Relaxed structures: Hf2SnSb3

One point defect at a time was put into Hf2SnSb3: Sn vacancy; Sb vacancy (5-fold site). The perfect cell has 24 atoms. Its lattice was held, and the atoms relaxed.

Hf2SnSb3 (P-4m2), relaxed in PBEsol (VASP):
{"group": "P-4m2", "cell": {"a": 4.026, "c": 8.56}, "sites": [["Hf", "2g", 0, 0.5, 0.2653], ["Sb", "1b", 0.5, 0.5, 0], ["Sb", "2g", 0, 0.5, 0.6136], ["Sn", "1a", 0, 0, 0]]}

A neutral Sn vacancy in Hf2SnSb3 (P-4m2), 24-atom cell, relaxed in r2SCAN (our DFT code):
{"group": "I-4m2", "cell": {"a": 8.119, "c": 17.325}, "sites": [["Hf", "8i", 0, 0.2494, 0.1325], ["Hf", "8i", 0, 0.2584, 0.6341], ["Sb", "8g", 0.2327, 0.2327, 0.5], ["Sb", "8i", 0, 0.2469, 0.3082], ["Sb", "8i", 0, 0.2487, 0.8089], ["Sn", "2a", 0, 0, 0], ["Sn", "4f", 0, 0.5, 0.0022]]}

A neutral Sn vacancy in Hf2SnSb3 (P-4m2), 24-atom cell, relaxed in PBEsol (VASP):
{"group": "I-4m2", "cell": {"a": 8.053, "c": 17.12}, "sites": [["Hf", "8i", 0, 0.2498, 0.6317], ["Hf", "8i", 0, 0.2567, 0.134], ["Sb", "8g", 0.2309, 0.2309, 0], ["Sb", "8i", 0, 0.2477, 0.8081], ["Sb", "8i", 0, 0.2488, 0.3094], ["Sn", "2b", 0, 0, 0.5], ["Sn", "4f", 0, 0.5, 0.5013]]}

A neutral Sb vacancy (5-fold site) in Hf2SnSb3 (P-4m2), 24-atom cell, relaxed in r2SCAN (our DFT code):
23
Lattice="0 8.1194 0 -8.1194 0 0 4.0597 4.0597 8.6623" pbc="T T T"
Sb -6.086 2.03 0.036
Sb -2.034 2.03 0.036
Sn 0 4.062 0.051
Sn 0 8.117 0.051
Hf -4.06 2.03 2.299
Hf 0 2.03 2.325
Hf -4.06 6.09 2.298
Hf 0 6.09 2.307
Sb -6.137 4.011 3.372
Sb -1.982 4.011 3.372
Sb -6.137 8.168 3.372
Sb -1.982 8.168 3.372
Sb -4.06 6.09 5.319
Sb 0 6.09 5.321
Sb -4.06 10.149 5.315
Hf -2.156 4.184 6.364
Hf 2.156 4.184 6.364
Hf -2.156 7.995 6.364
Hf 2.156 7.995 6.364
Sn 0 4.044 8.577
Sn 0 8.135 8.577
Sb -2.03 10.149 8.587
Sb 2.03 10.149 8.587

A neutral Sb vacancy (5-fold site) in Hf2SnSb3 (P-4m2), 24-atom cell, relaxed in PBEsol (VASP):
23
Lattice="0 8.0525 0 -8.0525 0 0 4.0263 4.0263 8.5601" pbc="T T T"
Sb -6.038 2.013 0.037
Sb -2.015 2.013 0.037
Sn 0 4.024 0.051
Sn 0 8.054 0.051
Hf -4.026 2.013 2.258
Hf 0 2.013 2.314
Hf -4.026 6.039 2.258
Hf 0 6.039 2.269
Sb -6.072 3.991 3.321
Sb -1.981 3.991 3.321
Sb -6.072 8.087 3.321
Sb -1.981 8.087 3.321
Sb -4.026 6.039 5.269
Sb 0 6.039 5.264
Sb -4.026 10.066 5.256
Hf -2.122 4.131 6.292
Hf 2.122 4.131 6.292
Hf -2.122 7.948 6.292
Hf 2.122 7.948 6.292
Sn 0 4.011 8.48
Sn 0 8.068 8.48
Sb -2.015 10.066 8.492
Sb 2.015 10.066 8.492
